Relaxed point defects in S8O (Pca21)

Each is one defect in a periodic cell, named by the atoms that it adds and removes. Nearby atoms may have rearranged, and its site needn't be the most stable one. Unless it was free, the lattice is the bulk crystal's, which may come from another functional.

One interstitial F atom (FO8S64, charge -1), loosely relaxed in r2SCAN+rVV10:
73
Lattice="0 8.0104 -7.9094 0 -8.0104 -7.9094 -13.1763 0 0" pbc="T T T"
S -11.323 -0.096 -14.756
S -4.855 -0.02 -14.825
O -2.087 1.643 -13.436
O -9.008 -1.436 -13.323
F -3.023 -0.554 -12.964
S -12.029 2.71 -12.808
S -5.338 -2.528 -12.603
S -2.934 1.216 -12.317
S -9.73 -1.418 -12.033
S -12.787 -3.73 -11.91
S -6.173 3.724 -11.941
S -6.883 0.237 -11.758
S -0.101 -0.208 -11.718
S -11.837 1.262 -11.384
S -2.697 -4.535 -11.068
S -9.324 -3.411 -11.108
S -5.448 -1.114 -11.129
S -2.812 3.4 -11.131
S -9.285 4.535 -11.093
S -8.559 -0.065 -10.72
S -1.71 0.323 -10.678
O -10.841 -1.504 -9.385
O -10.812 6.489 -9.406
O -4.3 1.478 -9.348
S -7.88 -5.317 -8.797
S -1.248 -2.559 -8.775
S -1.265 5.398 -8.813
S -7.864 2.598 -8.731
S -5.033 4.358 -8.558
S -11.628 -4.347 -8.515
S -4.981 -3.684 -8.504
S -11.603 3.631 -8.535
S -3.568 -6.63 -8.103
S -10.111 -1.47 -8.099
S -3.553 1.485 -8.081
S -10.116 6.538 -8.1
S -6.475 7.838 -8.057
S -0.433 3.723 -8.003
S -7.025 4.291 -7.961
S -12.961 -7.818 -7.943
S -0.447 -4.235 -7.936
S -6.984 -3.705 -7.927
S -12.912 0.252 -7.906
S -6.353 -0.202 -7.805
S -7.923 -6.832 -7.427
S -1.227 -1.085 -7.355
S -1.252 6.847 -7.362
S -7.835 1.157 -7.278
S -3.902 -4.648 -7.127
S -10.533 -3.425 -7.127
S -3.936 3.484 -7.144
S -10.529 4.567 -7.138
S -11.287 -0.091 -6.807
S -4.714 0.142 -6.727
O -9.002 -1.542 -5.448
O -2.399 1.554 -5.429
S -5.402 -2.588 -4.847
S -11.987 2.595 -4.827
S -8.187 -4.398 -4.565
S -8.2 3.711 -4.584
S -1.726 -3.537 -4.518
S -1.613 4.417 -4.54
S -9.716 -1.512 -4.153
S -3.117 1.515 -4.135
S -12.886 -3.649 -4.024
S -6.908 0.214 -3.958
S -6.214 3.788 -3.973
S -0.321 -0.218 -3.941
S -5.423 -1.136 -3.407
S -12.009 1.127 -3.401
S -8.557 -0.101 -2.885
S -1.951 0.129 -2.853
O -4.248 1.495 -1.507

One interstitial F atom (FO8S64, charge +1), loosely relaxed in r2SCAN+rVV10:
73
Lattice="0 8.0104 -7.9094 0 -8.0104 -7.9094 -13.1763 0 0" pbc="T T T"
S -4.663 0.095 -14.705
S -11.239 -0.037 -14.507
O -9.068 -1.571 -13.269
O -2.425 1.513 -13.294
S -5.44 -2.6 -12.708
S -12.036 2.631 -12.682
S -3.142 1.461 -12.003
S -12.901 -3.608 -11.939
S -9.784 -1.527 -11.933
S -5.996 3.639 -11.929
S -0.311 -0.191 -11.772
S -6.936 0.195 -11.839
S -5.451 -1.139 -11.278
S -12.051 1.2 -11.213
S -9.084 4.4 -11.203
S -2.779 -4.494 -11.081
S -9.349 -3.494 -11.03
S -2.728 3.421 -11.009
S -8.578 -0.105 -10.756
S -1.971 0.091 -10.714
O -4.229 -6.507 -9.382
O -10.842 -1.536 -9.392
O -4.262 1.516 -9.372
F -10.494 6.517 -8.93
S -7.805 -5.446 -8.812
S -1.143 5.488 -8.754
S -1.298 -2.6 -8.731
S -7.871 2.573 -8.694
S -11.646 -4.387 -8.514
S -5 -3.653 -8.541
S -5.046 4.367 -8.513
S -11.523 3.74 -8.448
S -3.504 -6.525 -8.094
S -10.138 -1.498 -8.087
S -3.527 1.485 -8.088
S -7.003 -3.758 -7.999
S -12.759 -7.808 -7.862
S -0.463 -4.276 -7.927
S -6.334 -0.23 -7.86
S -12.948 0.201 -7.889
S -0.356 3.8 -7.93
S -7.029 4.254 -7.897
S -6.271 7.757 -7.912
S -7.761 -6.912 -7.384
S -9.865 6.512 -7.438
S -1.253 -1.133 -7.307
S -7.825 1.094 -7.281
S -1.126 6.938 -7.314
S -3.915 -4.562 -7.138
S -10.525 -3.481 -7.139
S -3.919 3.47 -7.138
S -10.474 4.486 -6.922
S -11.302 -0.099 -6.815
S -4.688 0.109 -6.793
O -8.983 -1.579 -5.449
O -2.409 1.576 -5.424
S -5.243 -2.653 -4.828
S -12.091 2.711 -4.829
S -7.958 -4.521 -4.67
S -1.732 4.478 -4.567
S -1.714 -3.631 -4.521
S -8.237 3.602 -4.498
S -9.446 -1.65 -4.085
S -3.135 1.533 -4.136
S -12.88 -3.689 -4.019
S -6.229 3.731 -3.964
S -0.303 -0.124 -3.917
S -6.689 0.149 -3.933
O -10.807 -1.429 -3.734
S -5.239 -1.214 -3.37
S -12.04 1.279 -3.391
S -8.363 -0.233 -2.899
S -1.93 0.199 -2.829

One interstitial F atom (FO8S64, atomic moments summing to 0.6 μB), loosely relaxed in r2SCAN+rVV10:
73
Lattice="0 8.0104 -7.9094 0 -8.0104 -7.9094 -13.1763 0 0" pbc="T T T"
S -4.779 0.004 -14.929
S -11.304 -0.073 -14.744
O -2.08 1.354 -13.397
O -9.029 -1.442 -13.308
F -2.958 -0.806 -12.817
S -12.074 2.723 -12.813
S -5.462 -2.569 -12.666
S -2.921 0.773 -12.372
S -9.753 -1.416 -12.02
S -6.217 3.723 -11.951
S -12.772 -3.743 -11.879
S -6.929 0.247 -11.779
S -0.006 -0.2 -11.583
S -11.852 1.348 -11.3
S -5.515 -1.146 -11.188
S -2.716 -4.531 -11.113
S -9.361 -3.398 -11.07
S -2.73 3.66 -11.067
S -9.308 4.535 -11.085
S -8.583 -0.056 -10.714
S -1.702 0.316 -10.616
O -10.856 -1.463 -9.356
O -4.249 1.527 -9.371
O -10.804 6.495 -9.384
S -7.886 -5.334 -8.785
S -7.842 2.623 -8.753
S -1.207 5.419 -8.826
S -1.271 -2.546 -8.746
S -11.632 -4.333 -8.515
S -5.018 -3.631 -8.517
S -11.574 3.639 -8.506
S -5.007 4.396 -8.532
S -3.592 -6.574 -8.232
S -10.121 -1.452 -8.072
S -3.534 1.501 -8.084
S -10.097 6.548 -8.085
S -12.918 -7.779 -7.959
S -7.018 -3.692 -7.95
S -0.409 3.737 -7.988
S -7.009 4.309 -7.97
S -6.478 7.827 -8.043
S -0.457 -4.234 -7.946
S -6.356 -0.183 -7.856
S -12.922 0.261 -7.822
S -7.887 -6.824 -7.381
S -1.211 6.886 -7.398
S -1.243 -1.087 -7.31
S -7.828 1.175 -7.306
S -3.933 -4.636 -7.178
S -10.52 -3.429 -7.13
S -3.923 3.49 -7.128
S -10.518 4.588 -7.106
S -4.716 0.143 -6.774
S -11.285 -0.097 -6.748
O -2.379 1.559 -5.464
O -9.004 -1.545 -5.441
S -5.44 -2.597 -4.87
S -11.942 2.593 -4.787
S -8.227 -4.402 -4.568
S -8.291 3.678 -4.559
S -1.578 4.386 -4.567
S -1.697 -3.477 -4.539
S -3.119 1.518 -4.184
S -12.79 -3.576 -4.074
S -9.719 -1.505 -4.146
S -0.317 -0.199 -3.952
S -6.914 0.213 -3.973
S -6.288 3.746 -4.002
S -5.431 -1.138 -3.435
S -12.001 1.123 -3.368
S -8.548 -0.106 -2.881
S -1.973 0.117 -2.889
O -4.311 1.556 -1.61
